Relaxed structures from a DFT study of interstitial H in amorphous Ga-Zn oxide (Ga:Zn = 1:1)

They can include metastable forms and reference structures, such as a clean host or a free molecule. Learned potentials proposed many of the starting structures, and made any amorphous part.

A periodic cell (Ga36HO90Zn36, charge -1), relaxed in HSE06:
163
Lattice="12.6413 0 0 0 12.6413 0 0 0 12.6413" pbc="T T T"
O 8.025 11.953 0.124
Zn 2.359 6.057 0.163
Ga 10.459 2.952 0.284
O 5.637 9.794 0.373
O 4.017 2.599 0.542
Zn 8.918 7.784 0.558
Zn 12.357 0.124 0.907
O 11.637 4.258 0.891
O 8.976 5.558 0.94
Ga 4.163 10.854 0.933
Ga 11.632 9.211 1.016
O 6.434 4.362 1.071
O 2.745 7.606 1.077
Zn 7.732 0.935 1.27
O 11.148 11.123 1.257
Zn 2.622 1.231 1.371
O 10.838 7.533 1.443
Zn 7.23 10.807 1.514
O 9.093 2.714 1.581
Zn 6.265 8.218 1.637
Ga 5.351 2.998 1.712
O 1.341 12.351 1.719
Ga 10.909 5.766 1.9
O 8.059 9.021 1.856
Ga 8.064 4.345 2.041
O 5.495 11.652 2.107
O 1.562 2.756 2.321
O 0.397 9.273 2.298
O 3.231 10.281 2.522
O 6.633 1.956 2.569
Ga 1.45 10.779 2.629
Zn 3.459 8.264 2.742
O 8.514 12.122 2.694
O 12.583 5.799 2.848
Ga 10.322 11.713 2.846
O 11.322 0.591 3.12
O 3.688 1.048 3.097
Zn 10.172 2.13 3.08
Ga 0.617 4.121 3.113
O 9.833 4.902 3.211
O 5.328 7.889 3.21
O 4.439 3.626 3.282
Zn 0.629 7.577 3.314
O 7.175 4.875 3.599
Zn 9.008 8.982 3.56
Ga 4.721 12.299 3.6
Ga 2.828 2.603 3.755
O 10.481 10.233 3.845
O 11.811 3.187 3.985
O 2.409 7.385 4.17
Ga 7.05 1.778 4.3
O 2.014 4.265 4.383
O 9.691 7.421 4.417
O 0.948 11.207 4.426
Zn 7.708 11.484 4.365
Zn 12.534 1.336 4.514
O 8.878 1.845 4.515
Ga 5.623 4.38 4.484
O 7.376 9.652 4.53
Zn 8.424 5.958 4.566
O 6.227 0.139 4.795
Ga 10.717 4.445 4.757
Ga 6.159 8.338 4.784
Ga 2.874 5.793 4.922
Zn 12.024 10.127 4.946
O 1.797 1.462 4.995
O 12.573 8.248 5.142
O 3.884 11.662 5.211
Ga 2.107 12.294 5.354
O 6.318 2.96 5.47
O 4.624 5.539 5.487
O 11.645 5.672 5.75
O 7.185 7.002 5.678
Ga 10.991 7.453 5.66
O 9.052 11.848 5.712
Ga 9.643 0.923 5.919
O 9.226 4.442 5.955
O 11.424 1.176 6.133
O 5.037 8.447 6.219
Zn 1.485 8.04 6.404
Zn 4.058 9.989 6.546
Zn 5.271 12.57 6.479
O 2.061 6.063 6.597
O 10.89 9.681 6.709
Zn 7.737 3.255 6.803
Zn 5.38 6.682 7.043
Ga 9.275 10.596 7.005
O 2.283 9.652 7.113
O 9.908 7.02 7.209
Ga 8.148 7.585 7.171
O 1.82 12.453 7.151
O 8.724 1.668 7.314
Zn 0.251 5.481 7.298
Ga 10.11 5.166 7.445
O 7.989 9.36 7.534
Zn 2.464 1.654 7.609
O 3.415 3.361 7.585
Zn 11.907 2.088 7.721
O 4.486 0.92 7.91
O 11.565 4.129 7.928
Ga 2.972 5.054 7.915
O 0.144 7.547 7.94
O 5.261 10.983 7.879
O 6.554 3.798 8.214
Ga 11.752 9.054 8.238
O 7.007 6.734 8.334
Ga 1.713 10.986 8.252
O 9.208 11.661 8.49
Zn 5 2.758 8.605
O 4.219 6.189 8.587
O 0.915 2.119 8.684
Zn 6.419 9.614 8.748
Ga 9.127 0.812 8.895
O 9.146 4.752 8.95
O 1.465 5.094 9.017
O 0.185 10.368 8.985
Ga 7.338 5.134 9.133
Ga 4.514 12.16 9.137
O 10.757 1.633 9.338
O 10.532 8.918 9.571
O 2.805 11.633 9.644
Zn 0.983 6.977 9.65
Ga 0.924 3.494 9.842
Zn 10.492 3.563 9.801
Zn 9.305 10.372 9.972
O 5.292 8.436 10.083
O 7.906 1.119 10.157
Ga 4.061 7.057 10.218
O 4.655 2.566 10.498
O 7.389 10.112 10.478
O 2.404 7.671 10.649
H 11.819 5.768 10.724
O 5.338 12.409 10.7
Zn 11.594 0.673 10.816
O 12.088 4.1 10.818
O 12.102 6.701 10.82
Zn 12.291 10.629 10.873
O 10.592 11.613 10.862
O 7.161 4.793 10.958
Zn 7.202 12.164 11.043
Ga 10.817 7.995 11.143
Zn 7.435 2.697 11.175
O 9.331 6.907 11.284
O 1.755 3.2 11.458
O 9.39 3.518 11.527
Ga 6.31 8.946 11.515
Ga 2.353 11.844 11.481
O 0.589 12.291 11.474
Zn 3.599 3.77 11.577
O 4.161 5.703 11.593
Ga 8.814 5.281 11.744
Ga 4.864 1.281 11.831
O 12.603 9.08 12.024
Zn 1.898 8.676 12.32
O 10.041 9.237 12.348
O 2.861 10.321 12.33
Ga 0.583 4.456 12.386
Zn 5.938 5.653 12.369
O 6.516 1.71 12.548
O 6.766 7.43 12.539
Zn 9.744 11.205 12.533
O 3.571 0.095 12.609
O 11.281 1.392 12.613

A periodic cell (Ga36O90Zn36), relaxed in r2SCAN:
162
Lattice="12.6413 0 0 0 12.6413 0 0 0 12.6413" pbc="T T T"
O 11.287 1.386 0.063
O 7.994 12.016 0.137
Ga 10.454 2.947 0.284
O 5.628 9.808 0.334
O 3.941 2.625 0.521
Zn 8.887 7.856 0.468
O 11.476 4.477 0.723
O 8.892 5.609 0.949
Ga 4.163 10.86 0.912
Ga 11.569 9.285 1.049
Zn 12.312 0.203 1.13
O 6.385 4.389 1.083
O 2.481 7.441 1.088
Zn 7.684 0.986 1.218
O 11.109 11.158 1.285
Zn 2.605 1.193 1.385
O 10.783 7.602 1.44
O 9.073 2.724 1.561
Zn 6.29 8.264 1.593
Zn 7.245 10.857 1.556
Ga 5.311 3.003 1.695
O 1.353 12.316 1.719
O 8.068 9.074 1.827
Ga 10.806 5.852 1.944
Ga 8.026 4.359 2.043
O 5.488 11.653 2.1
O 1.527 2.707 2.32
O 0.386 9.272 2.274
O 6.623 1.965 2.549
O 3.23 10.188 2.457
Zn 3.46 8.186 2.632
Ga 1.471 10.744 2.636
O 8.502 12.142 2.732
O 12.558 5.79 2.76
Ga 10.292 11.691 2.904
Zn 10.151 2.086 3.043
O 11.343 0.568 3.127
O 3.698 1.055 3.071
Ga 0.607 4.121 3.073
O 5.332 7.851 3.131
O 9.793 4.886 3.205
Zn 0.656 7.55 3.229
O 4.418 3.621 3.279
Zn 9.007 8.951 3.527
O 7.158 4.84 3.623
Ga 4.749 12.325 3.601
Ga 2.812 2.598 3.751
O 10.5 10.176 3.845
O 11.786 3.17 3.914
O 2.424 7.377 4.082
Ga 7.083 1.786 4.286
O 1.983 4.265 4.357
O 9.686 7.387 4.379
O 0.969 11.175 4.429
Zn 7.725 11.475 4.411
Zn 12.544 1.37 4.524
O 8.913 1.847 4.522
Ga 5.606 4.345 4.501
O 7.379 9.643 4.492
Zn 8.405 5.934 4.576
Ga 10.679 4.384 4.747
Ga 6.142 8.34 4.718
O 6.256 0.145 4.787
Ga 2.87 5.798 4.855
Zn 12.056 10.084 4.937
O 1.802 1.469 4.995
O 12.601 8.198 5.118
O 3.891 11.687 5.201
Ga 2.104 12.296 5.355
O 6.321 2.93 5.492
O 4.602 5.521 5.479
Ga 10.995 7.434 5.624
O 11.626 5.632 5.716
O 7.161 7.002 5.658
O 9.134 11.84 5.702
Ga 9.689 0.937 5.946
O 9.204 4.398 5.96
O 4.998 8.451 6.135
O 11.473 1.236 6.164
Zn 1.499 8.052 6.401
O 2.043 6.092 6.525
Zn 4.072 10.016 6.502
Zn 5.297 12.616 6.463
O 10.931 9.633 6.703
Zn 7.721 3.196 6.858
Zn 5.414 6.705 6.96
Ga 9.325 10.57 6.999
O 2.295 9.665 7.089
Zn 0.256 5.489 7.246
O 9.924 6.998 7.188
Ga 8.161 7.558 7.153
O 1.799 12.482 7.154
O 8.721 1.61 7.345
Ga 10.144 5.137 7.416
O 3.427 3.384 7.513
O 8.012 9.339 7.49
Zn 2.516 1.652 7.617
Zn 12.052 2.058 7.786
Ga 2.999 5.089 7.803
O 5.296 11.01 7.831
O 4.489 0.94 7.896
O 11.616 4.109 7.92
O 0.182 7.518 7.991
Ga 1.721 10.994 8.24
O 6.554 3.706 8.312
O 7.02 6.694 8.312
Ga 11.789 9.035 8.251
O 4.227 6.248 8.473
O 9.244 11.571 8.522
Zn 4.938 2.775 8.64
Zn 6.485 9.679 8.693
O 1.067 2.128 8.829
Ga 9.193 0.724 8.911
O 9.163 4.698 8.91
O 1.494 5.142 8.943
O 0.204 10.37 8.995
Ga 7.361 5.107 9.129
Ga 4.53 12.159 9.108
O 10.823 1.556 9.303
O 10.639 8.843 9.637
O 2.841 11.599 9.626
Zn 10.475 3.476 9.705
Zn 0.967 6.963 9.701
Ga 1.043 3.614 9.846
O 5.323 8.528 9.996
Zn 9.396 10.295 10.047
Ga 4.148 7.121 10.082
O 7.992 1.092 10.191
O 4.21 2.478 10.441
O 7.432 10.148 10.453
O 2.466 7.565 10.723
O 5.37 12.462 10.66
O 12.111 3.606 10.774
Zn 11.663 0.741 10.872
Zn 12.291 10.696 10.866
O 10.602 11.679 10.875
O 7.227 4.791 10.962
Zn 7.228 12.142 11.011
O 12.304 6.579 11.135
Zn 7.547 2.685 11.171
Ga 10.99 7.957 11.239
O 9.47 6.889 11.288
O 4.371 5.736 11.438
O 0.629 12.337 11.438
O 9.432 3.511 11.495
Ga 6.323 9.004 11.466
Ga 2.362 11.818 11.456
Zn 3.643 3.848 11.642
O 1.736 4.539 11.683
Ga 8.885 5.288 11.745
Ga 4.809 1.289 11.779
Ga 12.544 4.963 11.943
O 12.56 9.127 12.031
Zn 2.654 6.223 12.348
O 10.02 9.294 12.299
O 2.859 10.279 12.299
Zn 6.069 5.694 12.363
Zn 1.794 8.715 12.422
O 6.44 1.818 12.49
O 6.828 7.493 12.474
Zn 9.732 11.287 12.536
O 3.582 0.067 12.613
